Relaxed structures from a DFT study of anatase TiO2; (101) film at +2% biaxial strain

They can include metastable forms, forms that only their symmetry keeps from distorting, and reference structures, such as a clean host or a free molecule. Many lattices were held, and may come from another functional. Learned potentials proposed many of the starting structures, and made any amorphous part.

A crystal, started in the anatase structure (TiO2), relaxed in PBEsol while clamped as a (101) film:
{"group": "C2/m", "cell": {"a": 10.303, "b": 3.845, "c": 3.719, "beta": 109.74}, "sites": [["O", "4i", 0.081, 0.5, 0.3272], ["O", "4i", 0.1696, 0, 0.912], ["Ti", "4i", 0.1286, 0.5, 0.8726]]}

A crystal, started in the anatase structure (TiO2), relaxed in r2SCAN+rVV10 while clamped as a (101) film:
{"group": "C2/m", "cell": {"a": 10.279, "b": 3.85, "c": 3.726, "beta": 109.81}, "sites": [["O", "4i", 0.0816, 0.5, 0.3277], ["O", "4i", 0.1692, 0, 0.912], ["Ti", "4i", 0.1284, 0.5, 0.872]]}

A crystal, started in the anatase structure (TiO2), relaxed in LDA while clamped as a (101) film:
{"group": "C2/m", "cell": {"a": 10.198, "b": 3.817, "c": 3.695, "beta": 109.74}, "sites": [["O", "4i", 0.0813, 0.5, 0.3272], ["O", "4i", 0.169, 0, 0.9109], ["Ti", "4i", 0.1284, 0.5, 0.8716]]}
